Relaxed surfaces of SbLuO4 (Cmmm)

Miller indices refer to the conventional cell with roughly a = 6.7 Å, b = 6.9 Å, c = 3.2 Å. A slab's termination, or an adsorbate's site, needn't be the most stable one. Unless it was free, the lattice is the bulk crystal's, which may come from another functional.

A (010) slab (4 Lu, 16 O and 4 Sb atoms), relaxed in r2SCAN+rVV10:
24
Lattice="3.2083 0 0 0 6.7601 0 0 0 28.3581" pbc="T T F"
O 1.604 0 7.519
Sb 0 0 8.698
O 0 1.976 8.802
O 0 4.784 8.802
Lu 1.604 3.38 9.102
O 1.604 0 10.086
O 1.604 3.38 11.233
Lu 1.604 0 12.271
O 0 1.452 12.446
O 0 5.308 12.446
Sb 0 3.38 12.547
O 1.604 3.38 13.792
O 1.604 0 14.566
Sb 0 0 15.811
O 0 1.928 15.912
O 0 4.832 15.912
Lu 1.604 3.38 16.087
O 1.604 0 17.125
O 1.604 3.38 18.272
Lu 1.604 0 19.256
O 0 1.404 19.556
O 0 5.356 19.556
Sb 0 3.38 19.66
O 1.604 3.38 20.839

A (010) slab (6 Lu, 24 O and 6 Sb atoms), relaxed in r2SCAN+rVV10 with the first 12 atoms held:
36
Lattice="3.2083 0 0 0 6.7601 0 0 0 35.3958" pbc="T T F"
O 1.604 0 14.658
Sb 0 0 15.938
O 0 1.932 15.938
Lu 1.604 3.38 15.938
O 0 4.828 15.938
O 1.604 0 17.219
O 1.604 3.38 18.177
Lu 1.604 0 19.457
O 0 1.448 19.457
Sb 0 3.38 19.457
O 0 5.313 19.457
O 1.604 3.38 20.738
O 1.604 0 7.57
Sb 0 0 8.752
O 0 1.975 8.813
O 0 4.785 8.813
Lu 1.604 3.38 9.055
O 1.604 0 10.141
O 1.604 3.38 11.181
Lu 1.604 0 12.353
O 0 1.457 12.434
O 0 5.303 12.434
Sb 0 3.38 12.475
O 1.604 3.38 13.722
O 1.604 0 21.674
Sb 0 0 22.921
O 0 1.923 22.961
Lu 1.604 3.38 23.042
O 0 4.837 22.961
O 1.604 0 24.215
O 1.604 3.38 25.255
Lu 1.604 0 26.341
O 0 1.405 26.583
Sb 0 3.38 26.644
O 0 5.355 26.583
O 1.604 3.38 27.826
